Relaxed structures: amorphous La49Al23Zr16Sc12 oxide

A learned potential made each cell by melting and quenching, and DFT then relaxed it at 0 K.

A cell of the glass, with its volume free (Al9La19O60Sc4Zr6), relaxed in r2SCAN+rVV10:
98
Lattice="11.2364 0 0 0 11.2364 0 0 0 11.2364" pbc="T T T"
O 6.053 7.817 0.039
Al 2.432 1.06 0.379
Zr 10.641 2.419 0.413
O 10.033 9.914 0.364
O 1.493 2.56 0.505
La 1.75 6.342 0.57
La 5.992 5.504 0.79
La 8.006 8.997 0.933
O 10.113 4.157 1.138
La 4.441 9.218 1.114
La 6.517 1.591 1.402
Al 9.831 5.903 1.488
O 2.5 8.284 1.8
O 2.409 0.304 1.99
O 10.641 1.207 2.001
La 0.537 10.116 1.951
O 8.176 6.046 2.143
O 0.147 6.172 2.241
O 5.052 11.041 2.327
O 4.664 2.61 2.569
O 7.92 11.13 2.729
O 2.7 5.31 2.917
O 6.322 8.349 2.935
O 6.044 4.851 3.12
O 9.08 8.32 3.06
O 7.95 2.56 3.331
La 0.574 3.992 3.278
Al 7.698 7.284 3.35
Zr 3.631 1.123 3.384
Zr 9.414 1.078 3.691
Sc 6.446 10.305 3.692
Zr 4.22 4.265 3.859
O 0.644 8.683 3.892
O 2.561 2.862 4.121
Zr 7.888 4.436 4.097
La 2.496 7.313 4.149
O 10.39 10.617 4.137
Al 10.162 8.883 4.258
O 9.815 4.959 4.359
O 10.903 2.296 4.5
O 5.243 0.444 4.691
O 7.559 6.521 4.88
O 2.641 0.262 5.086
O 4.329 5.972 5.158
O 4.809 3.19 5.537
O 3.84 9.128 5.471
O 7.059 9.811 5.501
Al 4.123 10.821 5.786
O 8.978 1.259 5.87
O 9.942 8.502 5.93
O 7.577 3.979 6.036
La 5.777 7.888 6.004
La 1.044 9.864 6.091
Al 10.554 2.071 6.201
La 6.623 1.695 6.284
O 1.461 7.25 6.286
La 9.528 6.182 6.487
La 2.637 2.376 6.598
O 0.42 0.854 6.853
O 11.201 3.528 7.029
La 5.487 4.868 7.074
O 4.458 0.568 7.165
La 8.465 9.76 7.352
O 7.537 7.141 7.518
O 3.299 4.422 7.76
O 6.135 9.396 8.109
La 2.347 6.543 8.176
O 4.807 6.916 8.213
O 1.802 10.104 8.225
O 5.784 2.91 8.326
O 7.635 0.718 8.573
O 10.117 7.294 8.571
Sc 0.696 0.637 8.835
O 2.263 1.886 8.812
Al 11.205 3.873 8.774
O 9.626 4.702 8.924
O 10.253 10.521 8.932
Zr 6.424 7.736 9.224
La 5.238 0.104 9.273
La 7.773 3.211 9.474
O 10.801 2.3 9.567
O 1.184 4.89 9.563
Al 9.179 6.238 9.671
O 8.271 8.892 9.768
O 7.445 5.864 9.934
Sc 10.489 8.725 9.926
Al 2.199 9.648 9.854
La 3.54 3.47 9.988
O 1.283 8.183 10.205
O 3.889 9.546 10.164
Sc 8.645 11.227 10.152
O 1.479 11.031 10.768
O 4.063 1.304 11.044
O 6.232 3.43 11.144
O 8.701 1.745 11.161
O 3.798 5.511 11.162
O 9.823 6.863 11.221
O 6.865 10.871 11.163

A cell of the glass, with its volume free (Al9La18O60Sc5Zr6), relaxed in r2SCAN+rVV10:
98
Lattice="11.0437 0 0 0 11.0437 0 0 0 11.0437" pbc="T T T"
La 8.142 3.544 0.127
O 10.016 5.35 0.296
Al 5.502 8.767 0.32
La 8.207 11.004 0.251
O 3.014 3.223 0.549
O 2.166 0.542 0.611
La 5.115 1.544 0.765
O 5.927 10.399 0.769
O 6.874 7.878 1.037
O 10.436 0.378 1.154
O 0.939 8.765 1.273
O 7.45 1.676 1.645
O 4.15 8.498 1.582
Zr 4.147 4.423 1.75
La 0.966 2.468 1.814
O 7.729 5.11 2.019
O 2.684 5.96 1.988
O 9.827 3.184 2.117
O 5.174 6.151 2.124
Al 6.853 6.613 2.309
O 9.555 7.27 2.425
Sc 9.728 5.204 2.484
La 2.545 10.256 2.613
O 8.393 10.06 2.748
O 4.316 0.63 2.829
O 5.371 3.287 2.849
Al 3.781 7.147 2.774
Zr 10.012 0.093 3.115
Sc 0.311 7.8 3.085
La 6.082 9.955 3.148
O 2.779 3.646 3.329
O 1.039 0.801 3.498
La 7.681 2.8 3.548
O 0.381 5.701 3.661
O 2.316 7.968 3.699
O 6.877 7.324 3.931
O 10.823 9.538 4.051
O 4.038 6.381 4.436
O 9.062 4.608 4.534
Zr 2.231 5.209 4.475
O 6.523 0.613 4.641
O 4.341 9.462 4.583
O 9.549 1.283 4.708
La 4.341 2.017 4.757
La 8.659 8.362 5.042
Al 10.428 5.375 5.409
La 5.965 5.549 5.638
O 10.435 7.153 5.56
Zr 3.338 8.141 5.621
O 0.775 4.201 5.659
La 0.646 0.24 5.849
O 6.523 3.296 5.777
O 2.4 1.644 6.12
O 3.324 4.222 6.091
Al 6.498 0.04 6.285
O 2.098 6.566 6.384
La 8.956 2.874 6.558
O 2.119 9.467 6.614
Al 1.762 3.156 6.737
O 7.085 9.471 6.756
O 7.473 6.748 6.928
O 10.008 9.747 6.899
O 4.98 0.546 6.974
O 9.752 5.031 7.083
O 4.584 7.353 7.116
O 7.688 0.915 7.272
O 0.091 2.345 7.426
La 0.417 7.97 7.71
Zr 3.242 5.536 7.893
O 5.241 4.705 8.059
Al 8.355 5.791 8.155
Zr 8.674 10.33 8.231
La 5.914 2.387 8.295
Sc 6.3 8.025 8.26
O 2.227 3.701 8.409
La 3.445 10.416 8.501
O 8.159 4.061 8.774
O 9.654 6.786 8.909
O 1.355 0.552 9.04
Al 10.982 1.56 9.003
O 1.581 6.292 8.994
O 9.416 0.934 9.199
La 10.972 4.738 9.252
O 7.456 9.253 9.44
O 4.133 1.39 9.543
O 6.99 6.401 9.47
O 1.789 9.041 9.567
Al 5.615 5.297 9.725
O 4.775 8.672 9.766
O 4.005 5.945 9.858
O 10.013 9.52 9.929
Sc 2.408 2.204 9.984
O 6.943 1.617 10.164
O 0.333 2.664 10.332
Sc 0.678 10.257 10.829
La 2.56 7.385 10.894
O 5.717 4.099 11.023
La 9.031 7.556 11.001

A cell of the glass, with its volume free (Al8La19O60Sc5Zr6), relaxed in r2SCAN+rVV10:
98
Lattice="11.1817 0 0 0 11.1817 0 0 0 11.1817" pbc="T T T"
O 9.708 3.817 0.563
O 0.748 6.824 0.71
O 4.867 10.309 0.701
O 8.985 0.309 0.947
La 7.222 3.854 0.964
O 2.602 4.812 0.951
O 0.446 9.472 0.978
O 3.121 1.124 1.082
Al 9.835 1.998 1.107
La 7.145 9.823 1.074
O 3.428 8.3 1.28
O 8.934 8.309 1.837
O 6.054 1.185 1.898
O 0.145 1.363 1.85
La 4.409 5.862 2.033
La 10.477 5.589 2.152
Zr 1.666 8.195 2.188
La 2.035 2.908 2.336
O 8.7 2.486 2.509
O 5.987 4.387 2.748
La 10.326 10.458 2.721
O 8.301 5.815 2.943
La 4.131 10.792 2.859
Al 8.013 7.569 3.199
O 1.739 9.953 3.186
O 6.26 7.964 3.254
O 8.007 10.629 3.328
Zr 7.302 1.374 3.535
O 0.344 7.282 3.546
O 0.4 4.274 3.629
O 3.317 4.342 3.63
O 3.313 7.262 3.646
O 2.956 1.361 3.887
Sc 7.179 4.798 4.365
O 5.66 0.452 4.616
O 6.736 2.886 4.836
O 8.73 7.948 4.77
Sc 4.82 7.759 4.867
La 4.416 2.784 5.032
La 2.021 5.81 5.03
O 4.18 9.644 5.275
O 10.589 10.159 5.328
La 1.894 10.919 5.342
O 8.802 1.289 5.364
La 10.393 3.256 5.4
Sc 10.781 8.131 5.352
O 5.97 5.916 5.522
La 8.051 10.128 5.634
O 8.545 4.618 5.894
O 1.454 8.204 5.987
O 0.871 1.823 6.205
Al 4.951 10.97 6.224
O 3.377 4.383 6.417
O 3.871 6.913 6.5
O 3.704 0.982 6.736
O 0.539 4.956 6.83
Al 4.833 5.423 6.915
O 6.454 0.188 7.039
O 10.16 7.399 7.104
La 7.519 2.329 7.202
La 7.981 6.491 7.195
O 7.131 8.652 7.27
O 5.627 3.766 7.429
La 10.7 0.332 7.476
O 1.759 10.679 7.756
O 9.876 2.634 7.863
La 2.159 3.187 7.948
La 2.65 8.323 7.916
O 4.601 10.05 7.938
Al 11.046 6.127 7.966
O 8.548 11.103 8.135
Al 3.329 0.037 8.407
O 5.74 6.134 8.392
Zr 6.641 9.99 8.694
O 9.655 5.684 9.006
O 0.968 6.983 9.058
O 3.484 4.661 9.27
Sc 5.559 4.2 9.411
O 3.393 1.422 9.492
O 7.722 3.602 9.543
Zr 9.816 3.692 9.604
O 0.765 4.213 9.663
O 10.772 10.331 9.662
Al 5.305 6.912 9.898
O 2.945 10.01 9.966
Sc 8.991 0.12 10.103
O 6.586 0.352 10.145
O 3.564 7.257 10.1
O 5.683 8.609 10.166
O 8.264 9.357 10.215
O 10.313 1.73 10.45
Zr 2.072 5.636 10.396
La 10.379 8.228 10.528
Al 4.014 8.992 10.933
La 1.26 0.228 10.982
O 5.363 3.01 11.011
O 5.867 5.713 11.048
Zr 4.824 1.13 11.098

A cell of the glass, with its volume free (Al9La19O60Sc4Zr6), relaxed in r2SCAN+rVV10:
98
Lattice="11.3535 0 0 0 11.3535 0 0 0 11.3535" pbc="T T T"
O 8.179 1.343 0.784
O 1.164 8.593 0.819
O 5.677 9.182 0.845
La 9.734 10.917 0.788
O 11.108 1.476 0.904
La 9.703 3.533 0.878
La 4.087 7.211 1.073
O 5.578 1.766 1.18
O 2.236 5.482 1.248
La 4.313 11.032 1.282
La 3.669 3.338 1.432
O 5.24 5.029 1.519
O 10.737 6.011 1.456
O 8.991 8.856 1.6
Al 1.303 9.118 2.498
O 3.109 1.332 2.584
Zr 7.092 1.502 2.609
Zr 9.812 7.41 2.713
O 11.25 3.573 2.763
Zr 0.875 5.33 2.848
O 3.012 9.468 2.751
O 0.12 10.432 2.791
La 0.847 1.384 2.928
O 8.22 3.229 2.924
La 6.919 8.991 3.026
O 8.562 0.008 3.106
O 8.046 6.751 3.114
O 5.884 11.157 3.097
O 5.221 7.363 3.178
O 1.082 7.552 3.372
La 6.444 5.152 3.473
O 2.525 4.445 3.701
O 5.66 2.534 3.995
O 10.583 5.82 4.142
O 9.896 8.701 4.404
Sc 9.873 10.796 4.448
La 4.219 0.503 4.627
La 3.421 7.717 4.575
O 10.787 1.299 4.743
La 9.614 3.711 4.837
O 5.034 5.327 5.339
O 4.523 9.619 5.379
O 1.98 0.482 5.512
Al 2.339 4.485 5.461
O 7.376 4.144 5.638
O 0.697 3.784 5.75
La 11.233 7.308 5.768
O 7.1 8.355 5.835
O 2.135 6.176 5.935
Zr 5.439 3.338 5.992
O 3.307 3.289 6.309
O 1.662 8.905 6.325
O 8.9 10.981 6.261
Zr 0.693 1.863 6.411
Al 5.625 9.007 6.536
O 5.215 1.306 6.573
Al 1.791 10.581 6.763
O 10.048 2.475 6.92
La 6.756 5.995 7.049
O 9.441 5.777 7.136
Sc 8.302 9.337 7.216
O 0.169 11.236 7.367
O 4.944 7.719 7.518
O 10.119 8.36 7.631
O 6.327 10.126 7.711
Al 5.887 0.461 7.912
O 5.563 4.115 7.873
Zr 9.215 0.939 7.965
La 2.691 7.43 8.119
O 2.87 10.839 8.085
O 7.333 1.393 8.265
O 1.141 2.394 8.313
La 10.844 4.175 8.513
Al 9.366 6.964 8.466
O 7.759 7.669 8.58
Sc 11.007 9.856 8.733
La 3.299 3.57 8.803
O 1.788 5.357 8.826
O 9.119 10.465 8.992
O 0.966 8.468 9.445
O 5.052 0.555 9.47
Al 3.311 0.237 9.58
O 9.918 1.934 9.601
O 10.167 6.152 9.741
La 5.838 8.576 9.867
O 3.521 7.701 10.248
Sc 0.549 1.744 10.374
O 2.663 1.683 10.408
O 0.335 10.825 10.445
La 6.733 2.159 10.474
O 4.837 3.799 10.63
O 0.275 3.766 10.75
O 5.936 6.614 10.818
Al 1.549 9.52 10.751
O 3.08 10.335 10.784
La 0.794 6.338 10.903
O 7.586 4.178 11.2
Al 6.035 4.972 11.265

A cell of the glass, with its volume free (Al9La18O60Sc5Zr6), relaxed in r2SCAN+rVV10:
98
Lattice="11.1467 0 0 0 11.1467 0 0 0 11.1467" pbc="T T T"
Al 5.92 8.783 -0.001
O 3.727 4.707 0.144
O 2.268 7.058 0.344
O 6.205 2.678 0.529
O 8.511 5.299 0.514
Zr 0.424 8.059 0.7
O 10.987 4.09 0.868
O 9.685 9.443 0.87
O 2.515 0.167 0.978
O 10.902 1.107 0.995
La 3.819 2.312 1.025
Al 0.658 2.597 1.114
O 8.031 0.603 1.299
Al 9.625 11.139 1.587
O 5.227 0.47 1.687
Sc 3.788 6.287 1.672
O 6.072 8.923 1.717
Zr 3.879 10.05 1.73
O 5.766 5.847 1.865
O 10.505 6.899 2.091
La 8.21 7.789 2.129
O 1.261 9.108 2.13
Zr 9.641 4.868 2.254
Zr 6.76 1.774 2.37
O 1.753 2.461 2.434
O 3.745 8.057 2.63
O 8.296 3.199 2.682
O 2.421 5.491 2.776
O 5.221 3.112 3.113
La 1.263 0.169 3.214
O 10.031 11.041 3.301
O 8.177 5.792 3.405
Sc 6.286 4.952 3.536
O 3.561 10.495 3.639
O 10.713 4.318 3.949
La 1.637 7.564 3.913
La 5.614 8.73 4.127
La 2.122 3.746 4.344
O 8.117 8.53 4.256
O 6.651 1.343 4.461
La 9.466 2.307 4.598
O 5.724 6.566 4.622
Al 5.225 2.452 4.919
O 3.523 1.943 4.967
O 1.315 9.712 5.047
O 0.546 1.562 5.307
O 5.718 4.115 5.436
O 10.839 7.272 5.449
La 10.003 9.657 5.396
O 2.921 5.942 5.604
La 8.795 6.073 5.657
O 5.411 10.181 5.848
O 8.867 0.606 5.948
La 3.183 10.997 6.028
O 8.447 3.762 6.146
Sc 4.945 5.904 6.35
Zr 6.805 0.316 6.542
O 5.516 1.988 6.755
O 1.629 3.577 6.791
La 1.036 5.765 6.888
Al 0.841 2.022 6.981
O 7.042 6.088 7.125
O 8.099 9.927 7.315
Zr 6.842 3.604 7.361
O 4.631 7.588 7.444
O 11.104 10.465 7.658
O 2.154 1.205 7.828
Sc 9.448 0.545 7.939
O 7.631 1.559 8.096
O 5.085 4.548 8.126
O 10.041 5.715 8.065
O 0.888 7.677 8.237
La 6.826 8.259 8.153
O 10.738 2.127 8.259
O 5.635 10.671 8.447
La 3.344 3.172 8.542
Al 1.01 9.366 8.465
O 2.728 9.856 8.591
O 2.156 5.279 9.054
Al 10.534 7.084 9.05
O 7.612 3.851 9.262
La 3.43 7.377 9.305
O 9.247 8.181 9.317
Al 4.138 10.707 9.34
La 9.738 4.157 9.785
O 9.371 0.107 9.902
O 4.08 1.23 9.93
La 1.012 0.616 10.012
La 6.868 0.9 10.211
O 0.572 9.385 10.218
O 5.686 7.279 10.275
Al 9.071 9.587 10.32
O 7.302 9.551 10.442
O 11.09 6.341 10.528
O 4.394 9.579 10.726
O 1.642 2.808 10.766
La 6.274 4.955 10.859
Sc 1.675 5.095 10.969

A cell of the glass, with its volume free (Al9La19O62Sc4Zr7), relaxed in r2SCAN+rVV10:
101
Lattice="11.2754 0 0 0 11.2754 0 0 0 11.2754" pbc="T T T"
Sc 8.321 5.054 0.201
O 7.367 7.1 0.198
Al 8.697 8.246 0.151
La 2.364 1.874 0.313
La 0.949 6.208 0.374
O 5.147 9.361 0.463
O 8.185 9.848 0.52
O 6.442 4.538 0.687
Al 10.005 2.146 0.954
O 4.499 2.826 1.214
O 10.061 8.033 1.232
Zr 6.488 2.46 1.282
O 8.574 3.132 1.273
O 6.425 0.391 1.434
O 9.696 0.448 1.427
O 0.299 2.538 1.53
O 2.361 8.011 1.553
La 0.73 9.897 1.606
O 4.467 6.266 1.858
Sc 6.454 6.635 2.107
O 2.48 0.048 2.155
O 8.44 5.806 2.153
O 11.185 5.805 2.441
Al 9.818 6.838 2.54
La 4.942 10.312 2.662
Al 3.251 7.13 2.844
O 6.604 8.423 2.888
O 2.592 2.741 3.137
La 8.459 9.939 3.139
O 6.495 2.739 3.371
La 0.653 3.896 3.495
La 4.432 4.116 3.475
Al 2.495 1.092 3.606
O 2.586 5.767 3.764
O 9.223 7.727 3.907
O 3.841 8.412 3.921
O 0.488 9.058 3.861
La 8.164 4.237 4.002
O 6.264 5.746 4.143
O 6.722 10.766 4.174
O 3.939 0.455 4.39
O 1.167 0.66 4.669
O 10.06 3.021 4.687
La 2.365 9.852 5.24
La 5.895 8.038 5.301
O 10.846 5.971 5.444
Zr 10.617 8.091 5.384
O 9.49 9.954 5.429
La 5.921 1.151 5.569
La 10.397 0.911 5.795
O 4.565 3.51 5.773
O 1.212 3.73 5.99
La 2.027 5.989 6.096
O 1.235 8.22 6.416
O 5.324 10 6.448
O 8.234 4.185 6.458
Sc 10.446 4.175 6.468
O 4.25 6.976 6.734
O 7.981 0.905 6.853
La 5.987 4.985 6.982
O 7.199 7.534 7.278
O 10.085 8.044 7.412
O 2.545 10.688 7.448
La 2.82 2.762 7.474
O 4.776 1.142 7.675
La 8.435 9.922 7.671
O 10.408 2.461 7.815
O 10.689 11.091 7.87
O 3.039 5.119 8.099
Zr 4.4 10.363 8.144
O 11.158 5.066 8.173
O 5.967 3.33 8.511
Al 3.739 6.761 8.532
La 8.143 2.467 8.577
La 0.919 9.406 8.704
Zr 10.029 6.595 8.878
O 3.517 8.555 8.906
Al 10.947 1.038 9.167
O 5.334 6.232 9.156
Zr 6.925 7.409 9.247
O 6.311 9.435 9.172
Al 5.142 1.865 9.299
O 8.151 5.653 9.312
O 1.205 1.891 9.363
O 8.261 0.087 9.728
Sc 0.154 3.715 9.712
O 8.876 8.277 9.689
O 3.698 2.699 9.767
O 0.265 7.474 9.833
O 4.641 0.148 9.965
O 10.025 2.15 10.397
O 3.088 6.65 10.405
O 10.947 10.889 10.433
O 6.498 1.784 10.502
O 10.275 5.138 10.727
La 4.344 4.685 10.774
Zr 6.426 10.858 10.795
O 2.06 9.876 10.898
O 1.721 4.157 10.962
Zr 3.466 8.551 11.06
Al 9.343 11.04 11.093
